Relaxed structures from a DFT study of an O vacancy near the interface of monoclinic HfO2(001) on amorphous SiO2

They can include metastable forms and reference structures, such as a clean host or a free molecule. Learned potentials proposed many of the starting structures, and made any amorphous part.

A periodic cell (Hf50O177Si39), relaxed in r2SCAN:
266
Lattice="11.4649 0 0 0.1224 11.5557 0 0 0 26.6217" pbc="T T T"
O 0.532 4.057 0.049
O 10.508 1.818 0.101
O 2.883 8.565 0.14
O 7.929 8.814 0.118
O 3.449 11.285 0.082
O 1.124 6.702 0.165
O 6.144 4.162 0.287
O 2.795 2.274 0.501
O 9.67 5.291 0.54
O 0.599 9.299 0.51
O 7.46 0.228 0.638
Hf 5.683 11.392 0.695
O 5.399 6.916 0.933
Hf 10.003 9.006 0.979
Hf 3.485 6.693 1.088
Hf 0.795 2.225 1.22
Hf 7.757 4.488 1.224
Hf 9.136 0.78 1.399
Hf 4.739 3.195 1.377
Hf 0.142 5.564 1.575
Hf 2.423 10.079 1.553
Hf 6.818 7.969 1.688
O 1.202 0.302 1.766
O 8.32 2.687 1.788
O 5.854 9.708 1.884
O 10.657 7.349 2.002
O 5.485 1.445 2.364
O 10.144 10.684 2.398
O 0.927 3.771 2.544
O 7.769 6.154 2.456
O 3.318 8.371 2.607
O 10.829 1.745 2.736
O 1.798 6.286 2.735
O 8.624 8.663 2.719
O 6.31 4.016 2.806
O 3.878 10.978 2.765
O 3.584 2.886 3.202
O 10.364 5.124 3.242
O 8.169 0.567 3.287
O 1.262 9.735 3.274
Hf 0.231 0.003 3.65
O 5.96 7.616 3.555
Hf 7.161 2.297 3.68
Hf 2.654 4.611 3.691
Hf 9.511 6.971 3.71
Hf 4.859 9.361 3.757
Hf 3.996 1.064 4.014
Hf 1.801 7.936 4.14
Hf 8.687 10.303 4.093
Hf 10.877 3.35 4.156
Hf 6.329 5.69 4.16
O 1.956 0.807 4.388
O 6.674 10.069 4.445
O 8.868 3.047 4.496
O 4.33 5.415 4.457
O 11.252 7.556 4.554
O 5.884 1.324 5.032
O 10.568 10.55 5.043
O 1.315 3.629 5.103
O 8.235 5.931 5.11
O 3.674 8.254 5.175
O 11.165 1.464 5.333
O 4.386 10.74 5.344
O 6.611 3.788 5.375
O 2.065 6.093 5.4
O 8.968 8.387 5.368
O 3.611 2.058 5.888
O 1.383 8.977 5.918
O 8.301 11.296 5.931
O 10.508 4.384 5.962
O 5.97 6.567 6.066
Hf 1.609 1.745 6.278
Hf 8.49 4.059 6.342
Hf 10.867 8.622 6.337
Hf 6.299 10.969 6.294
Hf 3.938 6.363 6.377
Hf 9.923 0.418 6.708
Hf 5.333 2.754 6.711
Hf 3.127 9.661 6.748
Hf 0.786 5.064 6.78
Hf 7.711 7.345 6.782
O 2.153 11.451 7.033
O 8.981 2.237 7.123
O 4.369 4.53 7.127
O 6.719 9.12 7.085
O 11.328 6.858 7.228
O 10.898 10.276 7.641
O 6.226 1.051 7.654
O 1.668 3.354 7.709
O 8.59 5.653 7.768
O 4.019 7.955 7.772
O 0.114 1.294 7.948
O 4.796 10.523 7.93
O 7.028 3.63 7.99
O 2.457 5.921 8.034
O 9.363 8.196 8.028
O 8.845 0.085 8.521
O 4.292 2.432 8.537
O 2.023 9.303 8.506
O 11.171 4.711 8.622
O 6.687 7.039 8.687
Hf 7.926 1.875 8.9
Hf 5.681 8.807 8.941
Hf 1.101 11.117 8.875
Hf 3.333 4.21 8.97
Hf 10.243 6.517 9.066
Hf 4.717 0.599 9.283
Hf 0.175 2.896 9.37
Hf 7.116 5.207 9.434
Hf 9.396 9.832 9.353
Hf 2.508 7.557 9.453
O 2.72 0.253 9.666
O 7.406 9.542 9.717
O 9.65 2.442 9.866
O 5.107 4.895 9.853
O 0.541 7.108 9.914
O 6.605 0.839 10.248
O 11.275 10.128 10.201
O 2.039 3.174 10.303
O 8.979 5.382 10.404
O 4.446 7.733 10.394
O 0.473 0.993 10.544
O 7.345 3.293 10.534
O 5.148 10.23 10.51
O 2.84 5.602 10.631
O 9.7 7.92 10.726
O 4.331 1.612 11.074
O 2.124 8.843 11.106
O 8.981 10.955 11.135
O 11.266 3.866 11.261
Hf 2.326 1.207 11.53
O 6.728 6.112 11.524
Hf 9.228 3.627 11.593
Hf 4.722 5.918 11.627
Hf 7.072 10.459 11.599
Hf 0.126 8.253 11.707
Hf 6.145 2.193 11.793
Hf 10.763 11.536 11.829
Hf 3.868 9.465 11.9
Hf 1.568 4.589 12.031
Hf 8.425 7.027 12.379
O 7.537 8.756 12.366
O 3.037 11.142 12.357
O 5.018 3.847 12.483
O 1.475 6.876 12.563
O 11.011 9.835 12.709
O 9.651 1.655 12.796
O 2.55 2.885 12.85
O 7.221 0.665 12.877
O 4.018 7.716 13.009
O 0.706 0.656 13.146
O 7.619 3.071 13.051
O 9.368 4.934 13.098
O 5.471 10.5 13.084
O 10.497 7.071 13.171
O 3.3 5.393 13.266
Si 4.01 3.095 13.544
O 4.785 1.586 13.617
Si 8.26 1.703 13.647
Si 2.724 6.884 13.587
O 0.495 4.782 13.66
Si 10.605 5.585 13.941
Si 5.039 0.034 14.243
O 1.603 9.815 14.261
O 8.083 6.935 14.361
Si 0.839 11.285 14.462
O 3.91 3.536 15.05
O 2.294 7.391 15.067
O 3.938 11.005 15.085
O 10.793 11.033 15.052
O 8.21 1.67 15.272
O 6.15 0.228 15.389
O 10.424 5.396 15.543
Si 1.595 8.784 15.529
O 8.938 9.138 15.55
O 1.537 0.405 15.71
Si 8.226 7.676 15.769
O 11.505 8.632 15.923
Si 10.343 9.781 15.994
Si 6.899 1.371 16.234
Si 2.906 11.101 16.308
O 6 2.72 16.435
O 6.767 7.839 16.425
Si 4.612 3.571 16.49
O 2.425 9.582 16.686
O 4.801 5.14 16.81
O 9.048 6.924 16.98
Si 10.267 5.872 17.078
O 3.517 2.948 17.492
O 10.25 10.326 17.498
O 3.424 0.296 17.574
O 0.165 6.588 17.579
O 7.222 0.768 17.698
O 4.567 7.7 17.657
Si 6.076 8.311 17.791
Si 4.204 6.139 17.943
O 6.313 9.899 17.862
O 2.623 5.968 18.114
O 10.02 4.704 18.22
Si 3.076 1.674 18.364
O 1.5 1.684 18.689
Si 7.038 11.071 18.712
Si 1.217 6.372 18.778
Si 10.072 10.572 19.07
O 6.633 7.708 19.208
O 4.956 5.676 19.297
O 8.472 10.662 19.368
O 10.736 0.366 19.464
O 1.379 7.722 19.634
O 3.98 1.734 19.684
Si 10.714 4.388 19.686
O 0.657 5.192 19.731
Si 0.384 1.465 19.849
O 10.768 9.366 19.909
O 5.955 11.384 19.869
O 11.023 2.838 19.974
Si 6.128 6.448 20.089
O 7.378 5.476 20.345
Si 0.753 8.92 20.494
O 1.828 10.144 20.452
Si 4.827 0.793 20.678
O 9.795 4.862 20.934
O 1.188 1.017 21.208
O 5.843 1.734 21.494
O 5.465 6.828 21.532
O 3.688 0.005 21.558
Si 8.332 5.021 21.568
Si 2.205 11.253 21.59
O 5.198 4.197 22.021
O 0.581 8.479 22.049
O 7.742 3.605 22.154
Si 6.243 3.006 22.379
Si 5.035 5.702 22.617
O 8.318 6.186 22.72
O 1.727 10.616 23.027
O 3.566 5.876 23.21
Si 0.772 9.327 23.414
O 6.08 2.439 23.899
O 6.03 5.788 23.89
Si 7.408 6.584 24.019
O 10.795 9.789 23.96
O 10.132 0.678 24.328
O 7.106 8.144 24.273
O 11.243 2.963 24.408
O 1.712 4.667 24.367
O 8.29 10.381 24.499
O 3.551 1.375 24.582
Si 3.225 5.134 24.621
O 1.376 8.405 24.599
O 10.705 5.479 24.754
Si 9.817 10.741 24.804
Si 4.825 2.38 24.894
O 4.146 3.831 24.902
Si 0.332 4.339 25.061
Si 11.101 1.589 25.2
O 8.149 6.007 25.349
Si 7.275 9.398 25.304
O 1.136 1.042 25.654
O 5.945 10.19 25.72
Si 9.702 6.205 25.788
O 3.455 6.062 25.873
Si 2.766 1.059 25.97
O 10.135 7.724 25.995
Si 1.387 8.193 26.199
O 5.232 1.801 26.371
O 9.978 10.748 26.423

A periodic cell (Hf50O177Si39, charge +2), relaxed in HSE06:
266
Lattice="11.4649 0 0 0.1224 11.5557 0 0 0 26.6217" pbc="T T T"
O 2.807 8.573 0.03
O 8.108 8.676 0.024
O 10.647 1.784 0.125
O 0.588 4.031 0.142
O 3.515 11.232 0.061
O 6.477 4.128 0.22
O 1.369 6.656 0.171
O 3.568 5.026 0.304
O 2.883 2.204 0.413
O 9.817 5.407 0.388
O 0.648 9.326 0.624
O 7.546 0.102 0.734
O 5.314 7.065 0.751
Hf 5.756 11.296 0.759
Hf 10.051 9.054 1.034
Hf 4.926 3.161 1.088
Hf 3.383 6.984 1.06
Hf 8.006 4.484 1.247
Hf 0.901 2.215 1.264
Hf 9.212 0.765 1.406
Hf 2.441 10.109 1.51
Hf 0.215 5.544 1.603
Hf 6.837 7.905 1.594
O 1.27 0.3 1.765
O 8.444 2.663 1.798
O 5.971 9.653 1.933
O 10.76 7.348 1.999
O 5.539 1.515 2.275
O 7.832 6.185 2.386
O 10.213 10.672 2.401
O 0.974 3.773 2.606
O 3.316 8.406 2.564
O 10.903 1.73 2.74
O 6.386 4.046 2.723
O 2.024 6.147 2.681
O 8.67 8.661 2.688
O 4.003 11.002 2.697
O 3.642 3.059 2.923
O 10.335 5.083 3.135
O 8.225 0.577 3.292
O 1.351 9.77 3.305
O 5.937 7.555 3.438
Hf 7.186 2.308 3.642
Hf 0.282 0.006 3.676
Hf 9.535 6.982 3.69
Hf 4.922 9.372 3.748
Hf 4.024 1.163 3.9
Hf 2.604 4.527 3.871
Hf 6.352 5.677 4.138
Hf 8.706 10.31 4.1
Hf 10.854 3.335 4.17
Hf 1.811 7.955 4.167
O 2.005 0.898 4.321
O 4.344 5.39 4.392
O 8.879 3.049 4.487
O 11.292 7.52 4.543
O 6.705 10.027 4.458
O 5.865 1.349 4.947
O 10.588 10.572 5.032
O 1.286 3.66 5.149
O 8.248 5.951 5.056
O 3.69 8.272 5.131
O 11.22 1.477 5.333
O 6.632 3.797 5.331
O 9.011 8.392 5.332
O 4.41 10.772 5.296
O 2.092 6.085 5.389
O 3.608 2.251 5.702
O 10.501 4.425 5.918
O 1.401 8.975 5.893
O 8.308 11.313 5.901
O 5.979 6.595 6
Hf 1.643 1.768 6.285
Hf 8.493 4.082 6.339
Hf 10.872 8.643 6.341
Hf 6.303 10.988 6.283
Hf 3.965 6.392 6.367
Hf 9.924 0.44 6.718
Hf 5.334 2.795 6.681
Hf 3.15 9.692 6.731
Hf 0.76 5.1 6.828
Hf 7.709 7.378 6.769
O 2.191 11.49 6.996
O 8.996 2.267 7.113
O 4.393 4.573 7.114
O 6.721 9.149 7.071
O 11.329 6.891 7.228
O 6.206 1.086 7.597
O 10.902 10.292 7.617
O 1.657 3.37 7.699
O 8.571 5.685 7.72
O 4.016 7.978 7.729
O 0.125 1.297 7.935
O 4.798 10.542 7.9
O 7.023 3.645 7.954
O 2.458 5.935 8.007
O 9.353 8.222 7.993
O 4.235 2.433 8.444
O 8.825 0.099 8.483
O 2.03 9.337 8.464
O 11.154 4.729 8.597
O 6.67 7.06 8.636
Hf 7.913 1.893 8.889
Hf 5.668 8.829 8.934
Hf 1.095 11.132 8.875
Hf 3.323 4.234 8.956
Hf 10.211 6.546 9.07
Hf 4.681 0.627 9.266
Hf 0.15 2.907 9.377
Hf 7.099 5.234 9.418
Hf 2.474 7.584 9.448
Hf 9.362 9.847 9.363
O 2.697 0.29 9.652
O 7.375 9.561 9.716
O 5.094 4.91 9.83
O 9.63 2.441 9.857
O 0.514 7.131 9.894
O 6.562 0.887 10.212
O 11.246 10.182 10.173
O 2.019 3.218 10.292
O 8.965 5.366 10.321
O 4.419 7.771 10.357
O 0.468 1.033 10.544
O 7.33 3.318 10.503
O 5.117 10.264 10.486
O 2.829 5.638 10.591
O 9.677 7.952 10.683
O 4.298 1.661 11.033
O 2.09 8.868 11.068
O 8.94 11 11.099
O 11.234 3.882 11.228
Hf 2.311 1.258 11.54
O 6.713 6.165 11.486
Hf 9.196 3.656 11.576
Hf 4.698 5.953 11.599
Hf 7.031 10.518 11.59
Hf 11.542 8.291 11.689
Hf 10.601 0.037 11.814
Hf 6.104 2.248 11.776
Hf 3.829 9.506 11.882
Hf 1.539 4.625 12.003
O 2.966 11.165 12.318
O 4.991 3.908 12.432
O 7.497 8.835 12.387
O 1.422 6.889 12.513
Hf 8.33 7.091 12.49
O 10.948 9.876 12.659
O 7.17 0.723 12.843
O 9.594 1.698 12.784
O 2.535 2.941 12.868
O 7.584 3.119 13.023
O 9.303 5.019 13.042
O 3.964 7.733 12.959
O 5.397 10.578 13.051
O 0.621 0.646 13.169
O 3.256 5.415 13.207
O 10.42 7.14 13.179
Si 4 3.209 13.549
Si 2.673 6.9 13.54
O 4.74 1.673 13.601
Si 8.204 1.749 13.639
O 0.429 4.817 13.595
Si 10.558 5.632 13.895
Si 4.959 0.105 14.221
O 1.511 9.777 14.219
O 7.875 6.97 14.418
Si 0.709 11.225 14.454
O 4.068 3.759 15.022
O 2.23 7.364 15.014
O 10.664 10.939 15.032
O 3.825 11.124 15.033
O 8.125 1.706 15.254
O 6.079 0.25 15.355
O 10.382 5.436 15.478
Si 1.536 8.752 15.492
O 1.378 0.318 15.727
O 8.864 9.023 15.678
Si 8.059 7.613 15.885
O 11.463 8.601 15.93
Si 10.271 9.712 16.032
Si 6.837 1.36 16.236
Si 2.803 11.071 16.269
O 5.924 2.679 16.521
Si 4.555 3.559 16.544
O 6.66 7.823 16.642
O 2.422 9.524 16.607
Si 10.146 5.782 17.029
O 8.838 6.709 16.995
O 4.743 5.032 17.162
O 3.319 2.827 17.268
O 10.218 10.284 17.522
O 3.264 0.219 17.58
O 11.386 6.617 17.632
O 7.193 0.689 17.654
O 4.393 7.645 17.696
O 9.999 4.5 18.039
O 2.383 5.936 18.005
Si 5.865 8.298 17.956
O 6.116 9.888 17.988
Si 3.97 6.125 18.083
Si 2.9 1.641 18.263
O 1.335 1.676 18.627
Si 6.949 11.063 18.726
Si 1.027 6.355 18.764
Si 9.978 10.538 19.082
O 8.374 10.593 19.356
O 10.6 0.351 19.476
O 6.226 7.778 19.478
O 3.832 1.78 19.555
Si 10.571 4.311 19.565
O 4.426 5.863 19.615
O 1.272 7.684 19.631
O 0.472 5.171 19.714
Si 0.26 1.444 19.818
O 10.687 9.358 19.945
O 5.937 11.543 19.887
O 10.904 2.809 20.007
O 6.91 5.464 20.374
Si 5.692 6.519 20.354
O 1.768 10.119 20.417
Si 0.683 8.904 20.479
Si 4.703 0.912 20.585
O 9.475 4.848 20.618
O 1.097 1.001 21.154
O 5.591 1.991 21.374
Si 8.104 5.081 21.379
O 3.609 0.071 21.472
Si 2.142 11.261 21.515
O 5.199 6.795 21.907
O 0.551 8.474 22.045
O 7.581 3.719 22.128
Si 6.128 3.065 22.406
O 8.312 6.349 22.4
O 4.989 4.228 22.534
O 1.699 10.644 22.974
Si 5.068 5.736 23.132
Si 0.76 9.361 23.371
O 6.204 2.201 23.801
Si 7.651 6.735 23.819
O 10.774 9.816 23.927
O 6.4 5.768 24.034
O 7.181 8.243 24.128
O 3.914 5.977 24.263
O 10.161 0.721 24.351
O 11.36 2.967 24.458
O 8.302 10.47 24.545
O 3.686 1.255 24.568
O 1.376 8.484 24.582
O 2.095 4.315 24.698
O 11.179 5.546 24.73
Si 9.845 10.781 24.796
Si 5.043 2.1 24.869
O 8.67 6.344 24.992
Si 0.572 4.258 25.135
Si 11.193 1.567 25.205
O 4.547 3.583 25.255
Si 3.5 4.795 25.294
Si 7.36 9.375 25.276
O 1.215 0.951 25.574
Si 10.097 6.307 25.649
O 6.023 10.063 25.817
Si 2.82 0.977 25.914
O 10.725 7.777 25.995
Si 1.143 8.176 26.152
O 5.479 1.606 26.355
O 10.045 10.734 26.416

A periodic cell (Hf50O177Si39, charge +1, net moment 1 μB), relaxed in HSE06:
266
Lattice="11.4649 0 0 0.1224 11.5557 0 0 0 26.6217" pbc="T T T"
O 10.511 1.827 0.119
O 0.547 4.079 0.06
O 2.886 8.586 0.11
O 7.929 8.795 0.11
O 3.444 11.302 0.089
O 1.147 6.755 0.207
O 6.16 4.13 0.284
O 2.824 2.295 0.501
O 9.68 5.307 0.534
O 0.609 9.336 0.516
O 7.462 0.215 0.645
Hf 5.7 11.351 0.654
O 5.349 6.917 0.976
Hf 9.998 9.019 0.987
Hf 3.417 6.817 1.073
Hf 0.801 2.236 1.224
Hf 7.763 4.49 1.223
Hf 4.789 3.107 1.344
Hf 9.13 0.789 1.407
Hf 0.129 5.577 1.578
Hf 2.41 10.12 1.565
Hf 6.804 7.961 1.686
O 1.211 0.329 1.783
O 8.318 2.695 1.794
O 5.831 9.699 1.875
O 10.679 7.367 2.022
O 5.486 1.449 2.343
O 10.138 10.699 2.405
O 7.763 6.158 2.451
O 0.94 3.789 2.553
O 3.28 8.411 2.601
O 10.836 1.762 2.735
O 1.899 6.225 2.696
O 8.62 8.667 2.709
O 6.306 4.02 2.796
O 3.872 10.992 2.78
O 3.582 2.928 3.154
O 10.372 5.134 3.236
O 8.168 0.583 3.29
O 1.252 9.758 3.28
O 5.957 7.625 3.552
Hf 0.218 0.019 3.664
Hf 7.161 2.309 3.689
Hf 9.506 6.983 3.714
Hf 2.591 4.582 3.793
Hf 4.858 9.374 3.76
Hf 3.973 1.084 4.02
Hf 1.785 7.956 4.149
Hf 8.676 10.313 4.099
Hf 10.851 3.355 4.168
Hf 6.323 5.695 4.167
O 1.945 0.833 4.393
O 4.315 5.417 4.421
O 6.664 10.083 4.439
O 8.861 3.062 4.497
O 11.255 7.548 4.561
O 5.86 1.345 5.017
O 10.556 10.569 5.046
O 1.298 3.643 5.122
O 8.227 5.947 5.107
O 3.658 8.265 5.162
O 11.164 1.48 5.337
O 4.383 10.753 5.34
O 6.611 3.797 5.368
O 2.06 6.082 5.389
O 8.975 8.396 5.356
O 3.592 2.101 5.859
O 1.378 8.982 5.905
O 8.289 11.305 5.921
O 10.498 4.391 5.959
O 5.958 6.569 6.051
Hf 1.599 1.744 6.299
Hf 10.859 8.634 6.344
Hf 6.292 10.979 6.296
Hf 8.481 4.074 6.354
Hf 3.936 6.376 6.375
Hf 9.907 0.43 6.721
Hf 5.323 2.771 6.714
Hf 0.76 5.083 6.816
Hf 7.7 7.359 6.788
Hf 3.122 9.672 6.754
O 2.149 11.459 7.032
O 8.967 2.248 7.121
O 4.354 4.543 7.116
O 6.706 9.129 7.076
O 11.32 6.875 7.237
O 6.206 1.062 7.644
O 10.885 10.283 7.638
O 1.645 3.361 7.712
O 8.573 5.666 7.761
O 4.005 7.962 7.758
O 0.108 1.292 7.946
O 4.789 10.527 7.924
O 7.017 3.636 7.981
O 2.449 5.926 8.024
O 9.351 8.204 8.018
O 8.83 0.093 8.511
O 4.272 2.439 8.515
O 2.014 9.312 8.495
O 11.156 4.722 8.619
O 6.674 7.049 8.668
Hf 7.911 1.883 8.902
Hf 5.669 8.815 8.941
Hf 1.09 11.12 8.881
Hf 3.321 4.217 8.97
Hf 10.223 6.529 9.077
Hf 4.697 0.609 9.285
Hf 0.157 2.901 9.382
Hf 7.098 5.219 9.441
Hf 9.377 9.839 9.362
Hf 2.488 7.563 9.46
O 2.704 0.271 9.659
O 7.388 9.553 9.714
O 5.092 4.903 9.846
O 9.635 2.448 9.859
O 0.525 7.111 9.918
O 6.584 0.858 10.242
O 11.258 10.149 10.196
O 2.023 3.194 10.301
O 8.965 5.384 10.385
O 4.429 7.75 10.38
O 0.466 1.005 10.546
O 7.336 3.302 10.523
O 5.136 10.241 10.505
O 2.833 5.615 10.623
O 9.692 7.929 10.715
O 4.314 1.633 11.056
O 2.111 8.839 11.099
O 8.966 10.961 11.127
O 11.25 3.871 11.249
Hf 2.318 1.222 11.532
O 6.714 6.124 11.502
Hf 9.214 3.631 11.588
Hf 4.707 5.929 11.623
Hf 7.058 10.472 11.599
Hf 0.111 8.256 11.712
Hf 6.125 2.21 11.792
Hf 10.752 11.544 11.832
Hf 3.855 9.474 11.898
Hf 1.552 4.602 12.031
O 3.013 11.144 12.329
Hf 8.398 7.041 12.402
O 7.512 8.768 12.361
O 5.006 3.869 12.474
O 1.458 6.874 12.562
O 11 9.841 12.697
O 9.628 1.662 12.788
O 2.542 2.901 12.848
O 7.201 0.682 12.867
O 7.609 3.079 13.034
O 4.002 7.705 12.983
O 9.339 4.956 13.077
O 5.448 10.524 13.074
O 0.682 0.65 13.152
O 10.474 7.077 13.169
O 3.281 5.392 13.257
Si 3.999 3.128 13.542
O 4.775 1.615 13.592
Si 8.242 1.712 13.643
O 0.461 4.784 13.64
Si 2.712 6.884 13.581
Si 10.578 5.587 13.932
Si 5.023 0.065 14.23
O 1.588 9.815 14.255
O 8.048 6.936 14.367
Si 0.809 11.272 14.465
O 3.925 3.561 15.048
O 2.297 7.401 15.053
O 10.767 11.005 15.052
O 3.907 11.067 15.058
O 8.19 1.684 15.261
O 6.13 0.255 15.375
O 10.4 5.382 15.526
Si 1.603 8.792 15.527
O 8.95 9.092 15.572
O 1.493 0.393 15.715
Si 8.206 7.65 15.789
O 11.524 8.635 15.947
Si 10.341 9.758 16.012
Si 6.886 1.383 16.233
Si 2.887 11.117 16.293
O 5.993 2.731 16.447
O 6.754 7.837 16.448
Si 4.606 3.582 16.5
O 2.452 9.587 16.663
O 4.79 5.143 16.841
O 9.009 6.862 16.982
Si 10.242 5.83 17.068
O 3.502 2.949 17.479
O 10.235 10.305 17.509
O 3.394 0.308 17.561
O 0.128 6.558 17.573
O 7.21 0.763 17.685
O 4.551 7.703 17.665
Si 6.057 8.312 17.807
O 6.302 9.896 17.872
Si 4.176 6.148 17.958
O 2.594 5.983 18.104
O 10.012 4.649 18.194
Si 3.05 1.682 18.352
O 1.477 1.698 18.68
Si 7.027 11.076 18.707
Si 1.182 6.356 18.769
Si 10.054 10.571 19.075
O 6.598 7.713 19.23
O 4.902 5.698 19.328
O 8.457 10.674 19.369
O 10.726 0.362 19.45
O 1.321 7.7 19.635
O 3.949 1.729 19.673
Si 10.698 4.36 19.665
O 0.638 5.165 19.714
Si 0.371 1.456 19.84
O 10.741 9.374 19.93
O 5.944 11.397 19.859
O 11.005 2.82 19.991
Si 6.089 6.455 20.105
O 7.332 5.47 20.342
Si 0.723 8.906 20.494
O 1.815 10.112 20.452
Si 4.803 0.793 20.659
O 9.765 4.852 20.893
O 1.178 0.993 21.189
O 5.805 1.746 21.474
Si 8.311 5.01 21.535
O 3.797 11.547 21.539
O 5.447 6.826 21.56
Si 2.196 11.234 21.569
O 7.725 3.598 22.133
O 5.18 4.199 22.069
O 0.555 8.472 22.054
Si 6.232 2.999 22.364
Si 5.038 5.706 22.652
O 8.327 6.171 22.692
O 1.719 10.611 23.014
O 3.587 5.896 23.293
Si 0.761 9.333 23.399
O 6.099 2.393 23.876
O 6.055 5.797 23.906
Si 7.439 6.58 23.99
O 10.795 9.799 23.967
O 7.148 8.142 24.245
O 10.14 0.684 24.347
O 11.2 2.986 24.433
O 1.74 4.589 24.367
O 8.294 10.392 24.507
O 3.558 1.358 24.582
O 1.365 8.421 24.598
Si 3.24 5.08 24.651
O 10.766 5.521 24.77
Si 9.82 10.748 24.807
Si 4.847 2.343 24.864
O 4.189 3.797 24.892
Si 0.347 4.341 25.065
Si 11.092 1.608 25.215
O 8.191 6.02 25.321
Si 7.295 9.379 25.286
O 1.141 1.1 25.683
O 5.953 10.152 25.702
Si 9.729 6.222 25.781
Si 2.775 1.078 25.971
O 3.413 5.913 25.98
O 10.168 7.733 26.019
Si 1.361 8.231 26.19
O 5.252 1.766 26.35
O 9.972 10.75 26.429
